Relaxed surfaces of Al2AsP (I-42d)

Miller indices refer to the conventional cell with roughly a = 5.6 Å, c = 11.1 Å. A slab's termination, or an adsorbate's site, needn't be the most stable one. Unless it was free, the lattice is the bulk crystal's, which may come from another functional.

A (110) slab (12 Al, 6 As and 6 P atoms), relaxed in r2SCAN:
24
Lattice="6.8286 0 0 -2.2724 6.4394 0 0 0 23.8682" pbc="T T F"
As 1.206 6.402 6.766
P -1.114 3.198 6.856
Al -0.888 5.424 7.44
Al 3.684 2.263 7.483
Al -0.051 2.503 8.843
Al 2.161 5.664 8.914
As 6.74 0.061 9.013
P 2.199 3.276 8.984
P 3.35 0.043 10.903
Al 3.317 2.431 10.934
As 5.635 3.262 10.915
Al -1.181 5.719 11.038
Al 2.234 5.719 12.83
Al -0.097 2.431 12.934
P 6.764 0.043 12.965
As 2.22 3.262 12.953
As 3.326 0.061 14.855
P 5.613 3.276 14.884
Al 3.364 2.503 15.025
Al -1.254 5.664 14.955
Al 0.269 2.263 16.385
Al 2.527 5.424 16.428
P 2.3 3.198 17.012
As -2.208 6.402 17.102

A (102) slab (24 Al, 12 As and 12 P atoms), relaxed in r2SCAN:
48
Lattice="5.5779 0 0 0 15.7717 0 0 0 23.8651" pbc="T T F"
As 0.049 11.806 6.763
As 0.072 15.765 6.756
P 0.052 3.966 6.858
P 0.031 7.893 6.866
Al 4.514 2.015 7.42
Al 4.542 5.92 7.46
Al 4.481 9.815 7.5
Al 4.453 13.797 7.461
Al 1.239 3.949 8.896
Al 1.292 7.935 8.858
Al 1.34 11.821 8.862
Al 1.287 15.72 8.901
As 2.685 1.966 8.985
As 2.687 5.923 8.997
P 2.688 9.86 9.007
P 2.687 13.789 8.996
P 5.506 3.94 10.917
As 5.506 7.89 10.929
As 5.504 11.827 10.902
Al 4.089 13.839 10.942
P 5.503 15.763 10.892
Al 4.162 1.965 10.968
Al 4.104 5.871 11.024
Al 4.031 9.86 10.997
Al 1.315 3.98 12.841
As 2.718 1.961 12.937
P 2.717 5.911 12.948
Al 1.373 7.886 12.897
Al 1.3 11.784 12.923
Al 1.242 15.763 12.868
P 2.714 9.859 12.973
As 2.715 13.796 12.963
As 5.476 3.928 14.868
As 5.474 7.885 14.88
P 5.476 11.834 14.869
P 5.477 15.763 14.859
Al 4.081 1.916 15.007
Al 4.028 5.903 14.969
Al 4.076 9.903 14.965
Al 4.129 13.802 15.003
Al 1.692 0.036 16.365
Al 1.754 3.931 16.405
Al 1.725 7.836 16.445
Al 1.664 11.826 16.404
P 2.82 1.958 16.999
P 2.841 5.885 17.007
As 2.861 9.858 17.109
As 2.838 13.817 17.102

A (211) slab (20 Al, 10 As and 10 P atoms), relaxed in r2SCAN with the first 15 atoms held:
40
Lattice="6.8286 0 0 -0.0057 10.4334 0 0 0 25.8144" pbc="T T F"
Al 5.714 2.964 10.862
P 6.823 8.942 11.22
Al 4.572 9.638 11.551
As 5.687 5.216 11.829
Al 3.385 5.978 12.187
As 4.551 1.49 12.437
Al 2.248 2.285 12.714
P 3.409 8.197 13.046
Al 1.157 8.925 13.296
P 2.272 4.471 13.654
Al 0.021 5.166 13.986
As 1.136 0.744 14.263
Al 5.663 1.506 14.621
As 6.823 7.451 14.872
Al 4.521 8.246 15.149
As 0.916 3.033 6.969
As 0.29 0.618 7.327
Al 5.945 4.383 7.854
P 5.88 6.709 7.997
Al 4.956 0.816 8.298
P 4.383 2.987 8.833
Al 3.829 7.275 8.835
Al 2.101 3.566 9.082
As 3.426 9.634 9.299
Al 1.062 0.053 9.674
As 2.223 5.889 9.949
Al 6.769 6.773 10.232
P 1.113 2.187 10.675
P 5.676 3.716 15.476
Al 3.379 4.335 15.803
P 4.492 0.041 16.038
Al 2.212 0.733 16.508
As 3.351 6.643 16.606
Al 1.144 7.521 17.209
Al 0.339 4.095 17.282
As 2.406 2.94 17.533
Al 5.892 9.568 17.686
Al 5.173 7.137 18.084
P 1.287 9.712 18.096
P 0.159 5.906 18.682

A (103) slab (32 Al, 16 As and 16 P atoms), relaxed in r2SCAN with the first 22 atoms held:
64
Lattice="10.4334 0 0 2.982 10.7498 0 0 0 26.2908" pbc="T T F"
P 11.173 2.689 11.212
P 12.664 8.064 11.212
Al 2.959 3.456 11.599
Al 4.45 8.831 11.599
P 4.466 1.655 11.986
P 5.957 7.03 11.986
Al 6.651 2.496 12.407
Al 8.142 7.871 12.407
As 8.191 0.622 12.759
As 9.682 5.997 12.759
Al 10.443 1.509 13.145
Al 11.934 6.884 13.145
As 2.975 4.963 13.532
As 4.466 10.338 13.532
Al 3.769 0.402 13.884
Al 5.26 5.777 13.884
P 6.7 3.93 14.305
P 8.191 9.305 14.305
Al 8.919 4.697 14.692
Al 10.41 10.072 14.692
P 10.426 2.896 15.078
P 11.917 8.271 15.078
As 1.201 1.984 7.084
As 3.099 7.917 7.083
Al 3.268 10.299 7.523
P 5.2 1.22 7.95
P 6.784 6.558 8.016
Al 3.38 2.657 8.062
Al 5.192 8.165 8.178
P 10.486 5.721 8.718
P 8.912 0.401 8.891
Al 7.169 1.973 8.867
Al 8.781 7.218 8.948
Al 2.133 6.739 9.184
Al 0.567 1.441 9.334
As 3.619 4.696 9.52
As 5.154 10.143 9.656
Al 4.484 0.278 9.996
Al 5.927 5.581 9.993
As 8.936 9.117 10.437
As 7.498 3.75 10.45
Al 9.837 4.622 10.696
Al 11.244 9.891 10.799
Al 3.642 9.091 15.486
Al 2.135 3.876 15.6
As 3.698 1.935 15.829
As 5.216 7.234 15.861
Al 5.967 2.764 16.295
Al 7.479 8.043 16.296
As 7.473 0.807 16.629
As 9.012 6.102 16.779
Al 9.888 1.735 16.943
Al 11.345 7.078 17.116
Al 2.987 0.246 17.374
Al 4.438 5.528 17.393
P 3.69 10.52 17.38
P 2.187 5.137 17.587
Al 9.436 9.886 18.124
Al 8.131 4.229 18.225
P 5.843 3.936 18.323
P 7.234 9.33 18.292
Al 12.171 10.735 18.783
As 9.666 2.534 19.196
As 11.099 8.594 19.216
